Relaxed structures from a DFT study of B at the Σ7 (321)[-111] symmetric tilt grain boundary in fcc Ir

They can include metastable forms and reference structures, such as a clean host or a free molecule. Learned potentials proposed many of the starting structures, and made any amorphous part.

A periodic cell (1 B and 144 Ir atoms), relaxed in r2SCAN with the first 24 atoms held:
145
Lattice="8.8796 -4.1531 0 2.2199 8.3061 0 0 0 25.2326" pbc="T T T"
Ir 6.044 -2.515 0.535
Ir 3.824 1.638 0.535
Ir 1.605 5.791 0.535
Ir 3.997 -0.877 0.887
Ir 1.778 3.276 0.887
Ir 8.437 3.276 0.887
Ir 1.645 0.376 1.403
Ir 8.305 0.376 1.403
Ir 6.084 4.529 1.403
Ir 8.294 -2.226 1.959
Ir 6.074 1.927 1.959
Ir 3.854 6.08 1.959
Ir 4.964 -2.226 23.273
Ir 2.744 1.927 23.273
Ir 9.404 1.927 23.273
Ir 4.974 0.376 23.83
Ir 2.755 4.529 23.83
Ir 9.414 4.529 23.83
Ir 7.328 -0.877 24.346
Ir 5.107 3.276 24.346
Ir 2.888 7.429 24.346
Ir 0.495 1.638 24.697
Ir 7.154 1.638 24.697
Ir 4.934 5.791 24.697
Ir 6.11 -0.739 2.469
Ir 3.89 3.414 2.469
Ir 10.55 3.413 2.47
Ir 3.878 0.733 2.973
Ir 1.66 4.884 2.973
Ir 8.318 4.888 2.974
Ir 1.658 2.219 3.468
Ir 8.316 2.22 3.466
Ir 6.098 6.371 3.468
Ir 1.672 -0.439 3.99
Ir 8.331 -0.44 3.994
Ir 6.111 3.712 3.993
Ir 8.326 -3.111 4.502
Ir 6.105 1.039 4.501
Ir 3.886 5.193 4.503
Ir 6.116 -1.634 5.039
Ir 3.895 2.517 5.038
Ir 10.553 2.522 5.023
Ir 3.893 -0.159 5.541
Ir 1.674 3.994 5.544
Ir 8.334 3.997 5.543
Ir 1.662 1.33 6.03
Ir 8.32 1.333 6.027
Ir 6.103 5.483 6.027
Ir 8.343 -1.324 6.576
Ir 6.121 2.826 6.574
Ir 3.9 6.976 6.569
Ir 6.109 0.163 7.06
Ir 3.888 4.315 7.059
Ir 10.548 4.319 7.061
Ir 1.664 5.804 7.538
Ir 6.109 -2.512 7.565
Ir 3.885 1.636 7.563
Ir 3.894 -1.04 8.101
Ir 1.683 3.119 8.101
Ir 8.337 3.12 8.101
Ir 1.675 0.441 8.605
Ir 8.334 0.454 8.605
Ir 6.112 4.599 8.609
Ir 8.346 -2.215 9.136
Ir 6.125 1.939 9.136
Ir 3.9 6.089 9.126
Ir 6.122 -0.731 9.626
Ir 3.923 3.405 9.616
Ir 10.558 3.42 9.625
Ir 3.895 0.733 10.129
Ir 1.664 4.895 10.133
Ir 8.329 4.9 10.135
Ir 1.707 2.231 10.686
Ir 8.345 2.246 10.661
Ir 6.141 6.384 10.654
Ir 1.7 -0.374 11.205
Ir 8.324 -0.377 11.193
Ir 6.149 3.79 11.215
Ir 8.216 -3.27 11.717
Ir 6.013 0.874 11.718
Ir 3.806 5.046 11.69
Ir 6.168 -1.638 12.077
Ir 3.998 2.482 12.066
Ir 10.612 2.555 12.073
B 1.814 4.073 12.13
Ir 9.477 -1.669 13.171
Ir 7.272 2.512 13.163
Ir 5.066 6.667 13.157
Ir 2.688 0.876 13.521
Ir 7.116 5.036 13.523
Ir 9.344 0.927 13.551
Ir 5.024 -0.387 14.028
Ir 2.834 3.755 14.031
Ir 9.457 3.76 14.029
Ir 7.234 -1.931 14.583
Ir 5.016 2.221 14.578
Ir 2.808 6.388 14.585
Ir 0.554 0.732 15.106
Ir 7.206 0.733 15.103
Ir 4.994 4.894 15.1
Ir 9.421 -0.751 15.627
Ir 2.785 -0.743 15.605
Ir 7.22 3.413 15.605
Ir 4.998 -2.224 16.103
Ir 2.775 1.93 16.1
Ir 9.44 1.93 16.106
Ir 4.986 0.443 16.629
Ir 2.766 4.595 16.623
Ir 9.429 4.592 16.625
Ir 7.213 -1.042 17.131
Ir 4.995 3.112 17.13
Ir 2.777 7.261 17.137
Ir 0.547 1.632 17.672
Ir 7.206 1.635 17.668
Ir 4.988 5.787 17.67
Ir 2.77 0.156 18.176
Ir 9.431 0.158 18.174
Ir 7.21 4.31 18.174
Ir 5.002 -1.332 18.66
Ir 2.783 2.822 18.658
Ir 9.442 2.823 18.662
Ir 7.204 -2.829 19.206
Ir 4.985 1.326 19.204
Ir 2.766 5.477 19.209
Ir 0.557 -0.163 19.69
Ir 7.216 -0.162 19.689
Ir 4.997 3.992 19.689
Ir 9.438 -1.639 20.196
Ir 7.219 2.513 20.195
Ir 4.997 6.666 20.199
Ir 2.771 1.036 20.731
Ir 9.431 1.036 20.733
Ir 7.211 5.189 20.732
Ir 4.997 -0.445 21.239
Ir 2.777 3.707 21.24
Ir 9.436 3.708 21.241
Ir 7.205 -1.937 21.765
Ir 4.985 2.216 21.765
Ir 2.765 6.369 21.767
Ir 0.546 0.733 22.259
Ir 7.205 0.733 22.259
Ir 4.986 4.885 22.259
Ir 2.778 -0.742 22.764
Ir 9.438 -0.742 22.763
Ir 7.217 3.412 22.764

A periodic cell (1 B and 144 Ir atoms), relaxed in r2SCAN with the first 24 atoms held:
145
Lattice="8.8796 -4.1531 0 2.2199 8.3061 0 0 0 25.2326" pbc="T T T"
Ir 6.044 -2.515 0.535
Ir 3.824 1.638 0.535
Ir 1.605 5.791 0.535
Ir 3.997 -0.877 0.887
Ir 1.778 3.276 0.887
Ir 8.437 3.276 0.887
Ir 1.645 0.376 1.403
Ir 8.305 0.376 1.403
Ir 6.084 4.529 1.403
Ir 8.294 -2.226 1.959
Ir 6.074 1.927 1.959
Ir 3.854 6.08 1.959
Ir 4.964 -2.226 23.273
Ir 2.744 1.927 23.273
Ir 9.404 1.927 23.273
Ir 4.974 0.376 23.83
Ir 2.755 4.529 23.83
Ir 9.414 4.529 23.83
Ir 7.328 -0.877 24.346
Ir 5.107 3.276 24.346
Ir 2.888 7.429 24.346
Ir 0.495 1.638 24.697
Ir 7.154 1.638 24.697
Ir 4.934 5.791 24.697
Ir 6.107 -0.741 2.465
Ir 3.888 3.411 2.464
Ir 10.547 3.411 2.46
Ir 3.875 0.73 2.971
Ir 1.655 4.878 2.967
Ir 8.315 4.884 2.97
Ir 1.654 2.213 3.462
Ir 8.312 2.215 3.456
Ir 6.094 6.367 3.466
Ir 1.665 -0.449 3.983
Ir 8.324 -0.445 3.984
Ir 6.105 3.708 3.987
Ir 8.32 -3.121 4.493
Ir 6.099 1.034 4.495
Ir 3.878 5.185 4.496
Ir 6.107 -1.641 5.029
Ir 3.888 2.511 5.031
Ir 10.545 2.506 5.012
Ir 3.884 -0.165 5.537
Ir 1.667 3.984 5.534
Ir 8.324 3.988 5.526
Ir 1.655 1.32 6.017
Ir 8.31 1.322 6.013
Ir 6.091 5.474 6.024
Ir 8.332 -1.341 6.553
Ir 6.111 2.819 6.565
Ir 3.886 6.966 6.561
Ir 10.537 4.296 7.038
Ir 6.095 0.155 7.051
Ir 3.88 4.305 7.053
Ir 6.091 -2.527 7.548
Ir 1.646 5.791 7.535
Ir 3.876 1.628 7.556
Ir 3.872 -1.054 8.088
Ir 1.669 3.103 8.093
Ir 8.33 3.106 8.075
Ir 1.665 0.427 8.596
Ir 8.312 0.431 8.562
Ir 6.102 4.589 8.602
Ir 8.325 -2.257 9.063
Ir 6.107 1.926 9.118
Ir 3.886 6.078 9.125
Ir 6.071 -0.754 9.609
Ir 3.895 3.4 9.63
Ir 10.552 3.417 9.608
Ir 3.885 0.734 10.123
Ir 1.715 4.862 10.078
Ir 8.326 4.879 10.126
Ir 8.266 2.263 10.638
Ir 1.688 2.199 10.664
Ir 6.11 6.373 10.654
Ir 8.26 -0.577 11.076
Ir 1.707 -0.386 11.205
Ir 6.13 3.763 11.223
Ir 8.251 -3.224 11.684
Ir 6.009 0.887 11.704
Ir 3.824 5.044 11.707
B 9.406 0.934 11.77
Ir 6.126 -1.645 12.078
Ir 3.953 2.513 12.077
Ir 10.657 2.572 12.113
Ir 9.514 -1.582 13.175
Ir 7.3 2.496 13.18
Ir 5.071 6.676 13.169
Ir 2.682 0.896 13.52
Ir 7.109 5.016 13.516
Ir 9.461 0.994 13.772
Ir 5.033 -0.366 14.039
Ir 2.842 3.769 14.045
Ir 9.476 3.789 14.052
Ir 7.26 -1.901 14.579
Ir 5.045 2.233 14.583
Ir 2.826 6.396 14.598
Ir 7.235 0.749 15.128
Ir 0.567 0.765 15.102
Ir 5.015 4.909 15.114
Ir 2.805 -0.716 15.61
Ir 7.237 3.431 15.617
Ir 9.456 -0.756 15.651
Ir 5.019 -2.204 16.101
Ir 2.802 1.94 16.11
Ir 9.448 1.977 16.209
Ir 5.013 0.458 16.639
Ir 2.792 4.607 16.643
Ir 9.443 4.619 16.638
Ir 7.233 -1.032 17.143
Ir 5.009 3.124 17.139
Ir 2.797 7.286 17.142
Ir 0.562 1.636 17.694
Ir 7.218 1.652 17.691
Ir 5.002 5.803 17.677
Ir 2.784 0.168 18.184
Ir 9.444 0.169 18.199
Ir 7.22 4.327 18.186
Ir 5.015 -1.318 18.664
Ir 2.796 2.83 18.669
Ir 9.454 2.847 18.7
Ir 7.216 -2.816 19.219
Ir 4.997 1.337 19.215
Ir 2.78 5.488 19.216
Ir 0.571 -0.157 19.707
Ir 7.226 -0.153 19.699
Ir 5.007 4.002 19.695
Ir 9.449 -1.633 20.208
Ir 7.226 2.526 20.209
Ir 5.009 6.676 20.204
Ir 2.779 1.042 20.739
Ir 9.44 1.044 20.744
Ir 7.218 5.198 20.738
Ir 5.003 -0.439 21.243
Ir 2.784 3.713 21.245
Ir 9.442 3.718 21.256
Ir 7.21 -1.93 21.772
Ir 4.991 2.222 21.77
Ir 2.772 6.373 21.774
Ir 0.55 0.735 22.267
Ir 7.209 0.737 22.264
Ir 4.989 4.889 22.263
Ir 2.782 -0.738 22.769
Ir 9.442 -0.739 22.77
Ir 7.22 3.417 22.771

A periodic cell (1 B and 144 Ir atoms), relaxed in r2SCAN with the first 24 atoms held:
145
Lattice="8.8796 -4.1531 0 2.2199 8.3061 0 0 0 25.2326" pbc="T T T"
Ir 6.044 -2.515 0.535
Ir 3.824 1.638 0.535
Ir 1.605 5.791 0.535
Ir 3.997 -0.877 0.887
Ir 1.778 3.276 0.887
Ir 8.437 3.276 0.887
Ir 1.645 0.376 1.403
Ir 8.305 0.376 1.403
Ir 6.084 4.529 1.403
Ir 8.294 -2.226 1.959
Ir 6.074 1.927 1.959
Ir 3.854 6.08 1.959
Ir 4.964 -2.226 23.273
Ir 2.744 1.927 23.273
Ir 9.404 1.927 23.273
Ir 4.974 0.376 23.83
Ir 2.755 4.529 23.83
Ir 9.414 4.529 23.83
Ir 7.328 -0.877 24.346
Ir 5.107 3.276 24.346
Ir 2.888 7.429 24.346
Ir 0.495 1.638 24.697
Ir 7.154 1.638 24.697
Ir 4.934 5.791 24.697
Ir 6.107 -0.742 2.466
Ir 3.887 3.41 2.464
Ir 10.548 3.408 2.461
Ir 3.875 0.73 2.972
Ir 1.654 4.877 2.967
Ir 8.313 4.882 2.969
Ir 1.654 2.212 3.462
Ir 8.313 2.212 3.454
Ir 6.093 6.368 3.465
Ir 1.666 -0.448 3.988
Ir 8.324 -0.447 3.983
Ir 6.103 3.706 3.986
Ir 8.319 -3.123 4.489
Ir 6.099 1.033 4.497
Ir 3.877 5.183 4.495
Ir 6.104 -1.644 5.028
Ir 3.886 2.51 5.032
Ir 10.544 2.502 5.021
Ir 3.884 -0.167 5.539
Ir 1.665 3.983 5.535
Ir 8.322 3.983 5.523
Ir 1.654 1.318 6.02
Ir 8.31 1.318 6.014
Ir 6.09 5.471 6.02
Ir 8.329 -1.34 6.554
Ir 6.109 2.817 6.566
Ir 3.888 6.962 6.561
Ir 10.539 4.285 7.024
Ir 6.095 0.156 7.052
Ir 3.877 4.303 7.055
Ir 6.091 -2.533 7.546
Ir 3.872 1.629 7.561
Ir 1.654 5.777 7.552
Ir 3.879 -1.049 8.093
Ir 1.664 3.099 8.094
Ir 8.328 3.103 8.067
Ir 1.655 0.422 8.592
Ir 8.321 0.429 8.572
Ir 6.099 4.587 8.605
Ir 8.317 -2.287 9.047
Ir 6.1 1.929 9.117
Ir 3.887 6.078 9.129
Ir 6.09 -0.771 9.6
Ir 3.878 3.412 9.629
Ir 10.54 3.397 9.615
Ir 3.866 0.725 10.12
Ir 1.672 4.884 10.126
Ir 8.32 4.869 10.129
Ir 8.338 2.239 10.642
Ir 1.672 2.208 10.66
Ir 6.122 6.373 10.651
Ir 8.342 -0.532 11.052
Ir 1.694 -0.39 11.212
Ir 6.107 3.772 11.189
Ir 8.25 -3.233 11.685
Ir 5.992 0.904 11.688
Ir 3.789 5.044 11.715
Ir 6.154 -1.645 12.057
Ir 3.947 2.507 12.066
Ir 10.618 2.524 12.062
B 8.062 0.93 12.386
Ir 9.522 -1.578 13.17
Ir 7.233 2.609 13.198
Ir 5.082 6.685 13.16
Ir 2.684 0.904 13.527
Ir 7.166 5.135 13.602
Ir 9.517 1.003 13.764
Ir 5.041 -0.359 14.029
Ir 2.84 3.78 14.041
Ir 9.502 3.791 14.02
Ir 7.254 -1.907 14.57
Ir 5.024 2.244 14.595
Ir 2.854 6.421 14.579
Ir 0.566 0.765 15.1
Ir 7.234 0.756 15.138
Ir 5.017 4.919 15.114
Ir 2.813 -0.71 15.614
Ir 7.231 3.438 15.631
Ir 9.449 -0.758 15.652
Ir 5.017 -2.199 16.125
Ir 2.798 1.945 16.112
Ir 9.453 1.961 16.178
Ir 5.016 0.465 16.637
Ir 2.797 4.612 16.643
Ir 9.448 4.612 16.638
Ir 7.236 -1.029 17.139
Ir 5.011 3.131 17.142
Ir 2.799 7.285 17.138
Ir 0.562 1.636 17.693
Ir 7.223 1.655 17.694
Ir 5.003 5.806 17.68
Ir 2.786 0.171 18.183
Ir 9.445 0.17 18.197
Ir 7.221 4.329 18.191
Ir 5.017 -1.316 18.668
Ir 2.796 2.834 18.666
Ir 9.458 2.841 18.683
Ir 7.216 -2.818 19.217
Ir 4.999 1.337 19.214
Ir 2.781 5.491 19.214
Ir 0.568 -0.155 19.704
Ir 7.227 -0.153 19.699
Ir 5.009 4.004 19.698
Ir 9.449 -1.631 20.207
Ir 7.23 2.527 20.208
Ir 5.01 6.679 20.205
Ir 2.78 1.045 20.737
Ir 9.441 1.046 20.741
Ir 7.219 5.2 20.742
Ir 5.004 -0.435 21.248
Ir 2.784 3.715 21.244
Ir 9.444 3.718 21.258
Ir 7.211 -1.93 21.77
Ir 4.991 2.224 21.77
Ir 2.772 6.375 21.773
Ir 0.552 0.736 22.265
Ir 7.21 0.737 22.263
Ir 4.989 4.891 22.263
Ir 2.782 -0.736 22.77
Ir 9.442 -0.737 22.77
Ir 7.221 3.417 22.771

A periodic cell (1 B and 143 Ir atoms), relaxed in r2SCAN with the first 24 atoms held:
144
Lattice="8.8796 -4.1531 0 2.2199 8.3061 0 0 0 25.2326" pbc="T T T"
Ir 6.044 -2.515 0.535
Ir 3.824 1.638 0.535
Ir 1.605 5.791 0.535
Ir 3.997 -0.877 0.887
Ir 1.778 3.276 0.887
Ir 8.437 3.276 0.887
Ir 1.645 0.376 1.403
Ir 8.305 0.376 1.403
Ir 6.084 4.529 1.403
Ir 8.294 -2.226 1.959
Ir 6.074 1.927 1.959
Ir 3.854 6.08 1.959
Ir 4.964 -2.226 23.273
Ir 2.744 1.927 23.273
Ir 9.404 1.927 23.273
Ir 4.974 0.376 23.83
Ir 2.755 4.529 23.83
Ir 9.414 4.529 23.83
Ir 7.328 -0.877 24.346
Ir 5.107 3.276 24.346
Ir 2.888 7.429 24.346
Ir 0.495 1.638 24.697
Ir 7.154 1.638 24.697
Ir 4.934 5.791 24.697
Ir 6.101 -0.746 2.481
Ir 3.882 3.408 2.481
Ir 10.542 3.409 2.479
Ir 3.868 0.729 2.98
Ir 1.65 4.881 2.981
Ir 8.312 4.883 2.981
Ir 1.645 2.21 3.485
Ir 8.305 2.212 3.476
Ir 6.086 6.367 3.482
Ir 1.655 -0.447 4.007
Ir 8.316 -0.45 4.003
Ir 6.095 3.707 4.006
Ir 8.309 -3.128 4.533
Ir 6.086 1.032 4.512
Ir 3.868 5.186 4.516
Ir 10.533 2.506 5.047
Ir 6.092 -1.643 5.058
Ir 3.872 2.508 5.056
Ir 3.866 -0.164 5.564
Ir 1.651 3.985 5.561
Ir 8.307 3.987 5.553
Ir 8.295 1.324 6.04
Ir 1.64 1.329 6.062
Ir 6.076 5.474 6.053
Ir 8.311 -1.336 6.584
Ir 6.089 2.819 6.588
Ir 3.867 6.969 6.594
Ir 6.075 0.151 7.078
Ir 3.857 4.307 7.085
Ir 10.517 4.298 7.092
Ir 6.075 -2.53 7.592
Ir 3.862 1.637 7.601
Ir 1.629 5.777 7.591
Ir 3.854 -1.048 8.125
Ir 1.644 3.112 8.146
Ir 8.288 3.1 8.125
Ir 8.287 0.436 8.606
Ir 6.075 4.583 8.648
Ir 1.629 0.421 8.653
Ir 8.307 -2.237 9.156
Ir 6.077 1.923 9.161
Ir 3.841 6.076 9.167
Ir 6.079 -0.746 9.657
Ir 3.855 3.422 9.675
Ir 10.498 3.398 9.656
Ir 3.85 0.732 10.164
Ir 1.607 4.893 10.173
Ir 8.317 4.857 10.172
Ir 1.663 2.183 10.684
Ir 8.313 2.196 10.675
Ir 6.095 6.367 10.667
Ir 8.298 -0.417 11.167
Ir 1.593 -0.485 11.266
Ir 6.1 3.773 11.263
Ir 8.208 -3.294 11.739
Ir 5.976 0.872 11.765
Ir 3.711 5.057 11.774
Ir 6.144 -1.653 12.088
Ir 3.929 2.511 12.093
B 2.146 7.218 12.528
Ir 9.795 1.288 12.79
Ir 9.514 -1.525 13.127
Ir 7.406 2.478 13.145
Ir 5.127 6.663 13.156
Ir 2.662 0.871 13.493
Ir 7.126 4.989 13.511
Ir 5.042 -0.361 14.03
Ir 2.802 3.796 14.035
Ir 9.544 3.769 13.951
Ir 7.295 -1.891 14.544
Ir 5.071 2.246 14.537
Ir 2.851 6.407 14.513
Ir 0.586 0.794 15.079
Ir 7.254 0.759 15.101
Ir 5.02 4.904 15.098
Ir 2.828 -0.715 15.593
Ir 9.455 -0.694 15.563
Ir 7.256 3.402 15.595
Ir 5.037 -2.216 16.077
Ir 2.817 1.949 16.065
Ir 9.487 1.933 16.065
Ir 5.031 0.458 16.606
Ir 2.788 4.592 16.615
Ir 9.46 4.61 16.577
Ir 7.246 -1.023 17.104
Ir 5.023 3.117 17.11
Ir 2.807 7.277 17.087
Ir 0.579 1.653 17.641
Ir 7.24 1.642 17.656
Ir 5.011 5.797 17.651
Ir 2.81 0.168 18.152
Ir 9.451 0.171 18.162
Ir 7.237 4.318 18.158
Ir 5.024 -1.324 18.646
Ir 2.804 2.831 18.642
Ir 9.466 2.834 18.627
Ir 7.226 -2.821 19.181
Ir 5.01 1.334 19.199
Ir 2.786 5.493 19.186
Ir 7.235 -0.159 19.678
Ir 0.578 -0.143 19.652
Ir 5.015 4 19.676
Ir 9.454 -1.632 20.183
Ir 7.235 2.519 20.184
Ir 5.014 6.677 20.182
Ir 2.786 1.046 20.716
Ir 9.448 1.044 20.724
Ir 7.227 5.196 20.718
Ir 5.006 -0.441 21.233
Ir 2.789 3.715 21.227
Ir 9.448 3.708 21.218
Ir 7.214 -1.936 21.754
Ir 4.995 2.222 21.759
Ir 2.775 6.378 21.753
Ir 0.555 0.735 22.249
Ir 7.215 0.736 22.252
Ir 4.995 4.891 22.251
Ir 2.783 -0.738 22.757
Ir 9.443 -0.741 22.754
Ir 7.226 3.415 22.756

A periodic cell (1 B and 143 Ir atoms), relaxed in r2SCAN with the first 24 atoms held:
144
Lattice="8.8796 -4.1531 0 2.2199 8.3061 0 0 0 25.2326" pbc="T T T"
Ir 6.044 -2.515 0.535
Ir 3.824 1.638 0.535
Ir 1.605 5.791 0.535
Ir 3.997 -0.877 0.887
Ir 1.778 3.276 0.887
Ir 8.437 3.276 0.887
Ir 1.645 0.376 1.403
Ir 8.305 0.376 1.403
Ir 6.084 4.529 1.403
Ir 8.294 -2.226 1.959
Ir 6.074 1.927 1.959
Ir 3.854 6.08 1.959
Ir 4.964 -2.226 23.273
Ir 2.744 1.927 23.273
Ir 9.404 1.927 23.273
Ir 4.974 0.376 23.83
Ir 2.755 4.529 23.83
Ir 9.414 4.529 23.83
Ir 7.328 -0.877 24.346
Ir 5.107 3.276 24.346
Ir 2.888 7.429 24.346
Ir 0.495 1.638 24.697
Ir 7.154 1.638 24.697
Ir 4.934 5.791 24.697
Ir 6.11 -0.737 2.469
Ir 3.889 3.418 2.474
Ir 10.55 3.413 2.486
Ir 3.879 0.737 2.977
Ir 1.66 4.889 2.976
Ir 8.315 4.892 2.976
Ir 1.657 2.224 3.468
Ir 8.314 2.222 3.468
Ir 6.098 6.377 3.475
Ir 1.676 -0.424 4.008
Ir 8.333 -0.436 4.003
Ir 6.11 3.715 3.999
Ir 8.327 -3.103 4.504
Ir 6.103 1.044 4.504
Ir 3.887 5.201 4.514
Ir 6.117 -1.631 5.04
Ir 3.893 2.527 5.046
Ir 10.557 2.525 5.038
Ir 8.337 3.998 5.55
Ir 3.907 -0.151 5.556
Ir 1.672 4.005 5.556
Ir 1.662 1.344 6.047
Ir 8.323 1.339 6.033
Ir 6.104 5.486 6.036
Ir 8.347 -1.311 6.58
Ir 6.12 2.83 6.585
Ir 3.9 6.985 6.58
Ir 6.109 0.16 7.075
Ir 3.874 4.328 7.078
Ir 10.554 4.325 7.067
Ir 6.116 -2.503 7.572
Ir 3.879 1.644 7.572
Ir 1.665 5.799 7.593
Ir 3.887 -1.032 8.113
Ir 8.347 3.117 8.112
Ir 1.684 3.169 8.142
Ir 1.676 0.46 8.61
Ir 8.352 0.467 8.627
Ir 6.115 4.606 8.621
Ir 6.119 1.949 9.149
Ir 3.879 6.087 9.144
Ir 8.371 -2.184 9.154
Ir 6.143 -0.71 9.634
Ir 3.912 3.436 9.622
Ir 10.56 3.409 9.612
Ir 3.886 0.746 10.132
Ir 8.337 4.914 10.128
Ir 8.364 2.251 10.639
Ir 1.718 2.309 10.692
Ir 6.155 6.388 10.66
Ir 1.669 -0.372 11.175
Ir 8.406 -0.321 11.173
Ir 6.139 3.808 11.203
Ir 3.632 5.034 11.636
Ir 8.196 -3.308 11.725
Ir 5.997 0.856 11.725
Ir 10.573 2.504 12.014
B 1.72 4.119 12.001
Ir 6.216 -1.637 12.074
Ir 4 2.499 12.06
Ir 7.263 2.508 13.139
Ir 5.031 6.631 13.107
Ir 9.464 -1.694 13.159
Ir 2.667 0.846 13.483
Ir 9.33 0.904 13.522
Ir 7.11 5.045 13.498
Ir 5.007 -0.412 14.01
Ir 2.801 3.732 14.013
Ir 9.453 3.733 14
Ir 7.226 -1.952 14.576
Ir 5.008 2.208 14.562
Ir 2.797 6.361 14.565
Ir 0.545 0.712 15.087
Ir 7.193 0.72 15.08
Ir 4.979 4.879 15.078
Ir 2.773 -0.761 15.575
Ir 9.414 -0.761 15.608
Ir 7.212 3.408 15.577
Ir 4.988 -2.236 16.091
Ir 2.769 1.915 16.083
Ir 9.431 1.914 16.087
Ir 4.975 0.43 16.61
Ir 2.759 4.576 16.607
Ir 9.422 4.576 16.61
Ir 7.205 -1.053 17.118
Ir 4.989 3.102 17.112
Ir 2.766 7.247 17.121
Ir 0.54 1.621 17.657
Ir 7.199 1.625 17.652
Ir 4.979 5.777 17.656
Ir 2.762 0.143 18.157
Ir 9.423 0.146 18.164
Ir 7.203 4.298 18.161
Ir 4.995 -1.341 18.648
Ir 2.777 2.812 18.646
Ir 9.435 2.811 18.651
Ir 7.199 -2.838 19.194
Ir 4.979 1.317 19.192
Ir 2.759 5.468 19.197
Ir 0.552 -0.172 19.679
Ir 7.211 -0.17 19.679
Ir 4.992 3.983 19.679
Ir 9.434 -1.648 20.186
Ir 7.214 2.505 20.185
Ir 4.993 6.658 20.188
Ir 2.767 1.029 20.721
Ir 9.427 1.029 20.726
Ir 7.207 5.183 20.724
Ir 4.993 -0.45 21.232
Ir 2.774 3.701 21.232
Ir 9.433 3.702 21.234
Ir 7.203 -1.941 21.756
Ir 4.982 2.211 21.757
Ir 2.762 6.364 21.76
Ir 0.544 0.729 22.255
Ir 7.203 0.729 22.256
Ir 4.984 4.881 22.255
Ir 2.776 -0.746 22.758
Ir 9.436 -0.746 22.758
Ir 7.215 3.408 22.758

A periodic cell (1 B and 144 Ir atoms), relaxed in r2SCAN with the first 24 atoms held:
145
Lattice="8.8796 -4.1531 0 2.2199 8.3061 0 0 0 25.2326" pbc="T T T"
Ir 6.044 -2.515 0.535
Ir 3.824 1.638 0.535
Ir 1.605 5.791 0.535
Ir 3.997 -0.877 0.887
Ir 1.778 3.276 0.887
Ir 8.437 3.276 0.887
Ir 1.645 0.376 1.403
Ir 8.305 0.376 1.403
Ir 6.084 4.529 1.403
Ir 8.294 -2.226 1.959
Ir 6.074 1.927 1.959
Ir 3.854 6.08 1.959
Ir 4.964 -2.226 23.273
Ir 2.744 1.927 23.273
Ir 9.404 1.927 23.273
Ir 4.974 0.376 23.83
Ir 2.755 4.529 23.83
Ir 9.414 4.529 23.83
Ir 7.328 -0.877 24.346
Ir 5.107 3.276 24.346
Ir 2.888 7.429 24.346
Ir 0.495 1.638 24.697
Ir 7.154 1.638 24.697
Ir 4.934 5.791 24.697
Ir 6.107 -0.735 2.465
Ir 3.887 3.416 2.465
Ir 10.548 3.416 2.467
Ir 3.877 0.737 2.973
Ir 1.656 4.89 2.973
Ir 8.317 4.89 2.974
Ir 1.654 2.221 3.464
Ir 8.313 2.226 3.467
Ir 6.096 6.379 3.467
Ir 1.667 -0.434 3.988
Ir 8.324 -0.433 3.99
Ir 6.104 3.72 3.99
Ir 8.322 -3.104 4.498
Ir 6.098 1.049 4.498
Ir 3.879 5.203 4.498
Ir 6.108 -1.623 5.031
Ir 3.886 2.528 5.03
Ir 10.547 2.526 5.029
Ir 3.888 -0.146 5.539
Ir 1.666 4.006 5.534
Ir 8.324 4.009 5.538
Ir 1.653 1.341 6.027
Ir 8.31 1.345 6.023
Ir 6.096 5.496 6.022
Ir 8.341 -1.309 6.558
Ir 6.111 2.836 6.57
Ir 3.891 6.989 6.573
Ir 3.882 4.325 7.047
Ir 10.534 4.328 7.045
Ir 6.102 0.179 7.055
Ir 6.095 -2.493 7.557
Ir 3.88 1.657 7.563
Ir 1.656 5.811 7.554
Ir 3.884 -1.018 8.097
Ir 1.683 3.15 8.087
Ir 8.316 3.14 8.091
Ir 1.687 0.45 8.577
Ir 8.323 0.475 8.605
Ir 6.1 4.618 8.597
Ir 8.279 -2.124 9.106
Ir 6.115 1.958 9.135
Ir 3.89 6.087 9.112
Ir 6.097 -0.704 9.633
Ir 3.926 3.438 9.619
Ir 10.471 3.364 9.613
Ir 3.908 0.774 10.132
Ir 1.662 4.914 10.136
Ir 8.273 4.931 10.123
B 0.485 0.822 10.362
Ir 6.104 6.396 10.649
Ir 8.334 2.241 10.675
Ir 1.773 2.373 10.727
Ir 8.338 -0.353 11.241
Ir 6.154 3.792 11.231
Ir 1.816 -0.414 11.305
Ir 6.004 0.917 11.712
Ir 3.82 5.092 11.697
Ir 7.973 -3.333 11.911
Ir 6.102 -1.593 12.077
Ir 10.613 2.464 12.103
Ir 3.983 2.552 12.09
Ir 9.505 -1.669 13.143
Ir 7.289 2.501 13.173
Ir 5.123 6.63 13.222
Ir 9.329 0.844 13.531
Ir 2.718 0.885 13.543
Ir 7.148 5.014 13.546
Ir 2.805 3.746 14.042
Ir 5.041 -0.382 14.059
Ir 9.47 3.694 14.1
Ir 7.253 -1.967 14.565
Ir 5.037 2.211 14.587
Ir 2.837 6.351 14.589
Ir 0.578 0.718 15.095
Ir 7.23 0.715 15.111
Ir 5.013 4.859 15.115
Ir 9.455 -0.761 15.605
Ir 2.797 -0.746 15.629
Ir 7.244 3.383 15.62
Ir 5.02 -2.238 16.108
Ir 2.796 1.918 16.11
Ir 9.464 1.898 16.126
Ir 5.009 0.427 16.638
Ir 2.791 4.574 16.631
Ir 9.451 4.573 16.639
Ir 7.23 -1.065 17.129
Ir 5.012 3.093 17.141
Ir 2.794 7.251 17.136
Ir 0.562 1.619 17.672
Ir 7.224 1.615 17.679
Ir 5.002 5.772 17.677
Ir 2.783 0.147 18.186
Ir 9.443 0.133 18.18
Ir 7.223 4.296 18.181
Ir 5.014 -1.344 18.665
Ir 2.794 2.81 18.668
Ir 9.456 2.808 18.667
Ir 7.216 -2.839 19.21
Ir 4.997 1.314 19.215
Ir 2.777 5.466 19.209
Ir 0.568 -0.172 19.695
Ir 7.227 -0.176 19.693
Ir 5.009 3.98 19.694
Ir 9.448 -1.651 20.201
Ir 7.228 2.503 20.201
Ir 5.008 6.657 20.2
Ir 2.78 1.028 20.737
Ir 9.44 1.027 20.733
Ir 7.22 5.182 20.735
Ir 5.004 -0.453 21.244
Ir 2.784 3.701 21.243
Ir 9.444 3.7 21.242
Ir 7.211 -1.943 21.77
Ir 4.991 2.211 21.77
Ir 2.771 6.363 21.768
Ir 0.549 0.728 22.262
Ir 7.21 0.727 22.26
Ir 4.99 4.881 22.261
Ir 2.781 -0.745 22.766
Ir 9.44 -0.745 22.766
Ir 7.221 3.409 22.766
